Relaxed structures: β-In0.25Ga1.75O3/β-AlGaO3 on β-Al0.5Ga1.5O3(010)

Each layer is strained to the substrate's lattice, and an alloy is one ordered cell. In a superlattice, the layers' middles were held while the interfaces relaxed.

A superlattice of the two layers (Al14Ga39In3O84), relaxed in r2SCAN:
140
Lattice="5.761 0 0 -2.9107 11.788 0 0 0 21.2523" pbc="T T T"
O 0.177 1.89 0.007
O 2.737 2.064 0.006
Al 2.934 4.001 0.01
O 0.122 9.76 0.003
O 2.675 9.838 -0.001
O 1.499 0.011 1.441
Ga 2.854 6.943 1.441
O 1.358 11.768 1.44
Al 1.379 1.874 1.457
O 1.573 3.825 1.455
O 4.097 3.984 1.476
Ga -0.027 4.812 1.45
O -1.295 7.822 1.505
O 1.289 7.97 1.497
Al 1.48 9.906 1.465
Ga 4.331 1.064 2.923
O 0.2 1.921 2.929
O 2.733 2.066 2.932
Al 2.931 4.009 2.945
O 0.037 5.904 2.926
O 2.801 5.873 2.932
Al -0.081 7.775 2.943
O 0.119 9.721 2.937
O 2.651 9.878 2.937
Ga -1.475 10.718 2.926
O 1.494 0.018 4.408
Al 1.373 1.884 4.408
O 1.576 3.825 4.408
O 4.109 3.964 4.408
Ga -0.023 4.818 4.408
Ga 2.873 6.97 4.408
O -1.259 7.824 4.408
O 1.275 7.963 4.408
Al 1.477 9.904 4.408
O 1.357 11.77 4.408
Ga 4.328 1.076 5.878
O 0.197 1.93 5.878
O 2.73 2.069 5.878
Al 2.932 4.01 5.878
O 0.038 5.912 5.878
O 2.812 5.876 5.878
Al -0.082 7.778 5.878
O 0.12 9.719 5.878
O 2.654 9.858 5.878
Ga -1.478 10.712 5.878
Al 1.375 1.866 7.342
O 1.576 3.83 7.341
O 4.111 3.988 7.319
O -1.26 7.828 7.349
O 1.279 7.966 7.346
Al 1.477 9.904 7.348
O 1.35 11.76 7.346
Ga -0.019 4.831 7.357
Ga 2.875 6.963 7.361
O -1.418 11.786 7.362
Ga 4.302 1.041 8.835
O 0.165 1.888 8.772
O 2.739 2.058 8.777
Al 2.937 4.006 8.768
O 0.06 5.95 8.817
Al -0.071 7.803 8.812
O 0.122 9.725 8.821
O 2.639 9.854 8.834
Ga -1.488 10.685 8.834
O 2.821 5.894 8.861
O 4.217 3.933 10.121
O 1.547 3.834 10.198
Ga 1.306 1.833 10.324
Ga 0.007 4.871 10.29
Ga 2.871 7.037 10.314
O -1.259 7.857 10.272
O 1.278 7.991 10.279
Al 1.472 9.903 10.32
O -1.441 11.713 10.349
O 1.359 11.758 10.335
In 2.996 4.033 11.813
Ga -0.106 7.799 11.84
O 0.127 9.762 11.802
O 2.656 9.822 11.812
Ga 4.285 0.973 11.87
O 0.108 1.895 11.861
O 2.683 1.903 11.87
O 0.04 5.864 11.853
O 2.843 6.118 11.898
Ga -1.489 10.685 11.868
O 4.267 0.004 13.428
Ga 1.274 1.802 13.422
O 1.502 3.798 13.407
O 4.318 3.893 13.409
Ga 0.039 4.91 13.428
Ga 2.886 7.106 13.436
O -1.256 7.924 13.414
O 1.263 7.977 13.414
Ga 1.51 9.909 13.408
O -1.476 11.67 13.42
Ga 4.275 0.981 14.986
O 0.119 1.844 14.986
O 2.669 1.887 14.986
In 2.971 4.026 14.986
O 0.068 5.903 14.986
O 2.859 6.129 14.986
Ga -0.096 7.825 14.986
O 0.122 9.776 14.986
O 2.688 9.808 14.986
Ga -1.481 10.705 14.986
O 4.269 0.014 16.553
Ga 1.267 1.791 16.553
O 1.488 3.798 16.553
O 4.321 3.898 16.553
Ga 0.033 4.926 16.553
Ga 2.885 7.098 16.553
O -1.255 7.907 16.553
O 1.268 7.976 16.553
Ga 1.506 9.918 16.553
O -1.471 11.67 16.553
Ga 4.291 0.988 18.112
O 0.118 1.898 18.132
O 2.677 1.897 18.119
O 0.028 5.853 18.147
O 2.834 6.097 18.086
Ga -0.106 7.797 18.133
O 0.12 9.76 18.134
O 2.687 9.827 18.117
Ga -1.472 10.705 18.117
In 2.991 4.016 18.164
O 4.273 0.034 19.677
Ga 1.303 1.834 19.689
Ga -0.002 4.846 19.71
Ga 2.862 6.994 19.684
O -1.299 7.873 19.677
O 1.276 7.953 19.679
Ga 1.515 9.914 19.683
O -1.449 11.706 19.662
O 1.548 3.825 19.806
O 4.196 3.927 19.881
Ga 4.307 1.062 21.206
O 0.052 5.886 21.209
O 2.822 5.895 21.17
Ga -0.115 7.792 21.22
Ga -1.479 10.72 21.209
